Relaxed surfaces of NbAgTi2Te6 (C2/m)

Miller indices refer to the conventional cell with roughly a = 19.7 Å, b = 3.8 Å, c = 7.2 Å, beta = 90.5°. A slab's termination, or an adsorbate's site, needn't be the most stable one. Unless it was free, the lattice is the bulk crystal's, which may come from another functional.

A (31-2) slab (5 Ag, 5 Nb, 30 Te and 10 Ti atoms, net moment 7.4 μB), relaxed in r2SCAN with the first 10 atoms held:
50
Lattice="10.5546 0 0 -4.0651 10.8811 0 0 0 25.3113" pbc="T T F"
Te 2.308 3.193 12.253
Te 0.992 6.744 12.33
Te -0.404 10.297 12.312
Ti 2.15 9.251 12.645
Ag -0.404 2.011 12.656
Nb 4.873 2.011 12.656
Ti 3.532 5.651 12.666
Te 6.086 4.606 13
Te 4.69 8.158 12.982
Te 7.439 0.828 13.059
Te -1.879 9.708 7.252
Te 7.829 1.127 7.415
Te 6.615 4.743 7.443
Te -0.4 6.003 7.383
Te 5.328 8.37 7.458
Te 0.966 2.422 7.675
Ti 7.777 7.167 8.048
Nb 10.264 0.106 8.122
Ti 9.031 3.551 8.064
Ag 0.158 8.267 8.83
Te 4.928 2.11 9.802
Te 3.758 5.687 9.859
Te 2.451 9.382 9.888
Ag -1.846 9.89 9.983
Nb 7.472 1.233 10.275
Ti 6.284 4.46 10.258
Ti 4.903 8.069 10.266
Te 8.917 3.666 10.684
Te 7.536 7.124 10.674
Te 6.066 10.742 10.731
Te 0.83 0.355 14.628
Te -0.384 4.161 14.58
Te -1.855 7.778 14.637
Nb 2.274 2.788 15.036
Ti 0.778 6.833 15.046
Ti -0.602 10.442 15.054
Ag 7.528 5.013 15.329
Te 3.23 5.52 15.423
Te 4.819 1.911 15.51
Te 1.924 9.215 15.453
Ag 5.523 6.635 16.482
Ti 0.716 0.47 17.247
Nb -0.517 3.915 17.189
Ti -2.095 7.736 17.264
Te 8.781 1.599 17.637
Te 1.918 2.894 17.897
Te 0.354 6.532 17.853
Te 6.082 8.9 17.929
Te -0.933 10.16 17.868
Te 7.561 5.195 18.06

A (31-2) slab (5 Ag, 5 Nb, 30 Te and 10 Ti atoms, net moment 7.4 μB), relaxed in r2SCAN with the first 10 atoms held:
50
Lattice="10.5546 0 0 -4.0651 10.8811 0 0 0 25.3113" pbc="T T F"
Te 2.308 3.193 12.253
Te 0.992 6.744 12.33
Te -0.404 10.297 12.312
Ti 2.15 9.251 12.645
Ag -0.404 2.011 12.656
Nb 4.873 2.011 12.656
Ti 3.532 5.651 12.666
Te 6.086 4.606 13
Te 4.69 8.158 12.982
Te 7.439 0.828 13.059
Te -1.95 9.641 7.125
Te 7.884 1.161 7.423
Te 6.649 4.729 7.445
Te 5.31 8.378 7.459
Te 1.037 2.441 7.658
Te -0.309 6.088 7.707
Nb 10.297 0.093 8.107
Ti 9.081 3.59 8.112
Ti 7.774 7.128 8.063
Ag -0.179 8.628 9.064
Ag 2.638 0.529 9.238
Te 4.967 2.081 9.802
Te 3.754 5.702 9.852
Te 2.417 9.392 9.885
Nb 7.532 1.194 10.291
Ti 6.261 4.478 10.269
Ti 4.896 8.097 10.25
Te 8.897 3.672 10.723
Te 7.506 7.14 10.672
Te 6.135 10.719 10.711
Te 0.85 0.349 14.589
Te -0.453 4.183 14.6
Te -1.824 7.763 14.64
Nb 2.215 2.827 15.02
Ti -0.579 10.424 15.042
Ti 0.786 6.805 15.061
Te 3.265 5.511 15.426
Te 4.779 1.94 15.51
Te 1.928 9.2 15.459
Ag 7.109 3.492 16.073
Ag 5.86 6.274 16.248
Ti 0.666 0.431 17.199
Nb -0.55 3.928 17.204
Ti -2.093 7.774 17.248
Te 5.991 8.814 17.604
Te 8.709 1.58 17.653
Te 1.863 2.86 17.889
Te 0.371 6.524 17.852
Te -0.967 10.174 17.867
Te 7.632 5.261 18.186

A (101) slab (3 Ag, 3 Nb, 18 Te and 6 Ti atoms, net moment 5.8 μB), relaxed in r2SCAN with the first 10 atoms held:
30
Lattice="3.8718 0 0 0 21.1647 0 0 0 26.2676" pbc="T T F"
Te 1.936 15.533 11.856
Ti 1.936 20.243 12.008
Te 1.936 3.945 12.063
Te 0 12.225 13.046
Ti 0 17.091 13.1
Te 0 0.637 13.253
Te 1.936 9.183 14.205
Ag 0 3.353 14.258
Nb 1.936 13.935 14.258
Te 1.936 18.687 14.311
Te 1.936 7.409 7.586
Ag 0 1.533 7.88
Te 0 4.169 8.449
Ti 0 8.748 9.001
Te 1.936 10.685 9.246
Te 1.936 0.494 9.59
Ti 1.936 5.566 9.825
Te 0 18.639 10.802
Nb 0 2.257 10.852
Ag 1.936 12.774 10.997
Te 0 7.199 11.124
Te 0 6.239 14.916
Ti 0 10.772 15.458
Te 0 15.601 15.475
Te 1.936 2.72 16.521
Ti 1.936 7.666 16.479
Te 1.936 12.395 16.632
Nb 0 4.68 17.053
Te 0 9.178 17.744
Te 1.936 5.888 18.683

A (301) slab (5 Ag, 5 Nb, 30 Te and 10 Ti atoms, net moment 9.6 μB), relaxed in r2SCAN with the first 10 atoms held:
50
Lattice="3.8718 0 0 0 29.0329 0 0 0 25.4901" pbc="T T F"
Te 0 16.47 12.445
Te 0 26.146 12.358
Te 0 6.682 12.477
Nb 1.936 8.761 12.745
Ag 0 23.277 12.745
Ti 1.936 28.107 12.725
Ti 1.936 18.447 12.765
Te 0 1.051 13.045
Te 0 10.84 13.013
Te 0 20.408 13.132
Te 0 24.142 7.102
Te 0 20.479 7.32
Te 0 15.082 7.365
Te 0 1.689 7.499
Te 0 11.39 7.456
Te 0 5.491 7.583
Ti 1.936 22.439 7.803
Ag 0 17.734 7.901
Ti 1.936 13.256 8.033
Nb 1.936 3.556 8.252
Ag 1.936 6.196 9.66
Te 1.936 9 9.874
Te 1.936 28.433 9.927
Te 1.936 18.447 10.026
Ti 0 1.307 10.325
Ti 0 10.931 10.305
Nb 0 20.504 10.286
Te 1.936 22.648 10.447
Te 1.936 13.015 10.637
Te 1.936 3.374 10.902
Te 1.936 14.148 14.588
Te 1.936 4.507 14.853
Te 1.936 23.906 15.043
Ti 0 6.591 15.185
Ti 0 16.214 15.165
Nb 0 26.05 15.204
Te 1.936 28.107 15.465
Te 1.936 8.521 15.616
Te 1.936 18.121 15.563
Ag 1.936 11.325 15.83
Nb 1.936 13.965 17.238
Ti 1.936 4.265 17.457
Ag 0 28.82 17.589
Ti 1.936 24.115 17.687
Te 0 12.03 17.908
Te 0 6.131 18.034
Te 0 15.833 17.991
Te 0 2.439 18.125
Te 0 26.075 18.17
Te 0 22.412 18.388
